Computed properties of Sr2OI2 (Cmmm)

This crystal was built from Ba2OBr2 (Cmmm; itself a randomly generated crystal) by replacing Br by I, then replacing Ba by Sr.

Method
Structure relaxed by PBE in the program VASP. Also run on that structure: the hybrid HSE06 (VASP) and r2SCAN+D3(BJ) (VASP). Relaxed separately: the machine-learned potential MACE-MPA-0+D3(BJ).

Computing times, on virtual CPUs of a shared server
Method | k-points | One run
PBE (VASP) | 5×5×7 | 2 min on 1 CPU
r2SCAN+D3(BJ) (VASP) | 5×5×7 | 6.2 min on 1 CPU
HSE06 (VASP) | 3×3×4 | 6.6 min on 4 CPUs
MACE-MPA-0+D3(BJ) | n/a | under 1 s on 1 CPU
One run is the wall time to compute the 5-atom cell from scratch, at fixed geometry with those k-points, plus any analysis of its bands, orbitals and charges, which differs between methods.

A machine-learned potential finds that this structure, once disturbed, distorts and gains at least 223 meV per atom. Spin-orbit coupling is left out of the properties listed below, though the crystal holds I. The formation energy's elemental references include the I2 molecule.

Structure
The crystal is orthorhombic, Cmmm (No. 65), with a = 6.166 Å, b = 13.799 Å, c = 3.737 Å. Its sites are O 2b (0, 1/2, 0); I 4i (0, 0.1623, 0); Sr 4j (0, 0.3805, 1/2). Sr has 6 I at 3.54 to 3.65 and 2 O at 2.49 Å.

Stability
At 0 K, PBE finds a vibration that is very soft or unstable.

Properties
Property | Method and value
Band gap (eV) | PBE gives 2.53, HSE06 gives 3.46, r2SCAN+D3(BJ) gives 2.95
Formation energy (eV/atom) | PBE gives −2.015, MACE-MPA-0+D3(BJ) gives −2.241
Volume per atom (Å³) | PBE gives 31.80, MACE-MPA-0+D3(BJ) gives 29.39
Highest TO phonon at Γ (cm⁻¹) | MACE-MPA-0+D3(BJ) gives 341

In PBE the gap is indirect; the valence edge is mainly I p; the conduction edge is mainly Sr d.